Relaxed structures from a DFT study of BF3 adsorbed on bare NiSi(010), in the setting Pnma, whose b is the shortest axis

They can include metastable forms and reference structures, such as a clean host or a free molecule. Learned potentials proposed many of the starting structures, and made any amorphous part.

A slab (BF3Ni40Si40), relaxed in vdW-DF2 with the first 32 atoms held:
84
Lattice="10.5823 0 0 0 11.5342 0 0 0 24.9504" pbc="T T F"
Si 4.347 0.486 5.198
Si 9.638 0.486 5.198
Si 1.701 2.396 5.198
Si 6.992 2.396 5.198
Ni 5.248 3.97 5.198
Ni 10.54 3.97 5.198
Ni 2.602 4.68 5.198
Ni 7.894 4.68 5.198
Si 4.347 6.254 5.198
Si 9.638 6.254 5.198
Si 1.701 8.164 5.198
Si 6.992 8.164 5.198
Ni 5.248 9.738 5.198
Ni 10.54 9.738 5.198
Ni 2.602 10.447 5.198
Ni 7.894 10.447 5.198
Ni 2.688 1.087 6.938
Ni 7.98 1.087 6.938
Ni 0.043 1.796 6.938
Ni 5.334 1.796 6.938
Si 3.59 3.37 6.938
Si 8.881 3.37 6.938
Si 0.944 5.28 6.938
Si 6.236 5.28 6.938
Ni 2.688 6.854 6.938
Ni 7.98 6.854 6.938
Ni 0.043 7.564 6.938
Ni 5.334 7.564 6.938
Si 3.59 9.138 6.938
Si 8.881 9.138 6.938
Si 0.944 11.048 6.938
Si 6.236 11.048 6.938
Si 4.311 0.466 8.648
Si 9.601 0.466 8.647
Si 1.663 2.418 8.645
Si 6.954 2.417 8.647
Si 4.309 6.233 8.646
Si 9.601 6.233 8.646
Si 1.664 8.185 8.646
Si 6.956 8.186 8.645
Ni 5.251 4 8.664
Ni 10.541 4 8.664
Ni 2.605 4.65 8.666
Ni 7.896 4.65 8.665
Ni 5.251 9.768 8.664
Ni 10.542 9.768 8.665
Ni 2.605 10.418 8.665
Ni 7.896 10.418 8.665
Ni 2.654 1.138 10.375
Ni 7.944 1.139 10.378
Ni 0.007 1.744 10.381
Ni 5.3 1.743 10.384
Si 3.614 3.327 10.396
Si 8.902 3.329 10.398
Si 0.962 5.324 10.396
Si 6.257 5.324 10.397
Ni 2.652 6.907 10.379
Ni 7.944 6.907 10.377
Ni 0.007 7.513 10.379
Ni 5.299 7.513 10.375
Si 3.611 9.096 10.398
Si 8.902 9.096 10.398
Si 0.965 11.088 10.398
Si 6.258 11.088 10.399
Ni 5.226 3.999 11.926
Ni 10.515 3.998 11.926
Ni 2.58 4.656 11.921
Ni 7.871 4.657 11.927
Ni 5.226 9.76 11.927
Ni 10.516 9.762 11.928
Ni 2.579 10.422 11.928
Ni 7.871 10.421 11.928
Si 4.329 0.365 12.068
Si 9.62 0.368 12.069
Si 1.68 2.517 12.053
Si 6.977 2.517 12.067
Si 4.329 6.139 12.063
Si 9.62 6.139 12.069
Si 1.684 8.282 12.068
Si 6.975 8.28 12.068
F 4.301 3.041 15.123
B 3.079 3.483 15.419
F 2.84 4.79 15.478
F 2.11 2.615 15.693

A slab (BF3Ni40Si40), relaxed in rev-vdW-DF2 with the first 32 atoms held:
84
Lattice="10.2708 0 0 0 11.1947 0 0 0 24.216" pbc="T T F"
Si 4.219 0.472 5.045
Si 9.354 0.472 5.045
Si 1.651 2.326 5.045
Si 6.787 2.326 5.045
Ni 5.093 3.853 5.045
Ni 10.229 3.853 5.045
Ni 2.526 4.543 5.045
Ni 7.661 4.543 5.045
Si 4.219 6.07 5.045
Si 9.354 6.07 5.045
Si 1.651 7.924 5.045
Si 6.787 7.924 5.045
Ni 5.093 9.451 5.045
Ni 10.229 9.451 5.045
Ni 2.526 10.139 5.045
Ni 7.661 10.139 5.045
Ni 2.609 1.055 6.734
Ni 7.745 1.055 6.734
Ni 0.041 1.744 6.734
Ni 5.177 1.744 6.734
Si 3.484 3.271 6.734
Si 8.62 3.271 6.734
Si 0.916 5.125 6.734
Si 6.052 5.125 6.734
Ni 2.609 6.652 6.734
Ni 7.745 6.652 6.734
Ni 0.041 7.341 6.734
Ni 5.177 7.341 6.734
Si 3.484 8.869 6.734
Si 8.62 8.869 6.734
Si 0.916 10.723 6.734
Si 6.052 10.723 6.734
Si 4.205 5.903 8.265
Si 9.341 5.905 8.268
Si 1.635 8.085 8.273
Si 6.773 8.087 8.274
Ni 5.077 3.759 8.433
Ni 10.208 3.759 8.438
Ni 2.491 4.437 8.423
Ni 7.629 4.439 8.424
Ni 10.191 9.563 8.441
Ni 7.634 10.235 8.448
Si 4.178 0.57 8.48
Si 9.317 0.575 8.482
Si 1.632 2.218 8.504
Si 6.773 2.22 8.502
Ni 5.056 9.565 8.452
Ni 2.495 10.234 8.464
Ni 2.601 6.664 9.72
Ni 7.737 6.67 9.724
Ni 0.034 7.308 9.711
Ni 5.173 7.306 9.708
Si 0.894 5.193 9.993
Si 6.032 5.192 9.99
Si 3.467 8.777 9.983
Si 8.605 8.794 9.989
Si 3.534 3.349 10.246
Ni 0.008 1.719 10.265
Ni 5.14 1.705 10.256
Si 8.666 3.354 10.252
Si 0.893 10.694 10.284
Si 6.075 10.686 10.281
Ni 2.579 1.109 10.361
Ni 7.718 1.111 10.353
Ni 2.496 4.968 11.613
Ni 7.627 4.967 11.615
Ni 5.061 9.036 11.571
Ni 10.189 9.013 11.596
Ni 2.453 9.803 11.646
Si 1.604 2.774 11.717
Si 6.738 2.76 11.711
Ni 5.034 4.214 11.704
Ni 10.165 4.224 11.711
Si 4.323 6.448 11.696
Si 9.448 6.46 11.7
Si 1.753 7.563 11.69
Si 6.88 7.563 11.694
Ni 7.603 9.794 11.682
Si 4.162 0.091 11.818
Si 9.313 0.102 11.849
F 4.501 0.688 13.291
B 9.872 0.914 13.63
F 0.728 0.561 14.248
F 9.089 1.79 14.263

A slab (BF3Ni40Si40), relaxed in vdW-DF2 with the first 32 atoms held:
84
Lattice="10.5823 0 0 0 11.5342 0 0 0 24.9504" pbc="T T F"
Si 4.347 0.486 5.198
Si 9.638 0.486 5.198
Si 1.701 2.396 5.198
Si 6.992 2.396 5.198
Ni 5.248 3.97 5.198
Ni 10.54 3.97 5.198
Ni 2.602 4.68 5.198
Ni 7.894 4.68 5.198
Si 4.347 6.254 5.198
Si 9.638 6.254 5.198
Si 1.701 8.164 5.198
Si 6.992 8.164 5.198
Ni 5.248 9.738 5.198
Ni 10.54 9.738 5.198
Ni 2.602 10.447 5.198
Ni 7.894 10.447 5.198
Ni 2.688 1.087 6.938
Ni 7.98 1.087 6.938
Ni 0.043 1.796 6.938
Ni 5.334 1.796 6.938
Si 3.59 3.37 6.938
Si 8.881 3.37 6.938
Si 0.944 5.28 6.938
Si 6.236 5.28 6.938
Ni 2.688 6.854 6.938
Ni 7.98 6.854 6.938
Ni 0.043 7.564 6.938
Ni 5.334 7.564 6.938
Si 3.59 9.138 6.938
Si 8.881 9.138 6.938
Si 0.944 11.048 6.938
Si 6.236 11.048 6.938
Si 9.601 0.491 8.649
Si 4.314 6.2 8.612
Si 9.605 6.198 8.613
Si 1.661 8.205 8.626
Si 6.954 8.206 8.623
Si 4.303 0.489 8.652
Si 1.681 2.392 8.681
Si 6.976 2.391 8.681
Ni 5.257 3.974 8.655
Ni 10.543 3.973 8.656
Ni 2.605 4.631 8.659
Ni 7.895 4.633 8.661
Ni 5.247 9.795 8.697
Ni 10.54 9.795 8.692
Ni 2.605 10.437 8.673
Ni 7.898 10.441 8.657
Ni 2.653 6.875 10.303
Ni 7.944 6.884 10.307
Ni 0.006 7.498 10.302
Ni 5.302 7.502 10.303
Si 3.578 9.038 10.335
Si 8.868 9.053 10.334
Ni 5.304 1.746 10.399
Ni 0.017 1.767 10.394
Si 3.63 3.347 10.415
Si 8.918 3.349 10.418
Si 0.951 5.323 10.356
Si 6.241 5.331 10.354
Si 0.941 11.149 10.439
Si 6.278 11.127 10.422
Ni 2.68 1.157 10.505
Ni 7.98 1.154 10.495
Ni 5.218 9.699 11.795
Ni 10.502 9.688 11.8
Ni 5.228 4.062 11.922
Ni 10.516 4.061 11.933
Ni 2.585 4.722 11.903
Ni 7.87 4.724 11.9
Ni 2.551 10.342 11.858
Ni 7.858 10.344 11.893
Si 6.964 2.599 12.032
Si 9.631 6.2 12.049
Si 1.663 8.206 12.033
Si 6.957 8.21 12.042
Si 4.293 0.291 12.095
Si 9.607 0.313 12.136
Si 1.674 2.605 12.051
Si 4.345 6.2 12.057
F 4.541 0.968 13.573
B 10 1.059 14
F 9.193 1.951 14.599
F 0.449 0.606 14.728
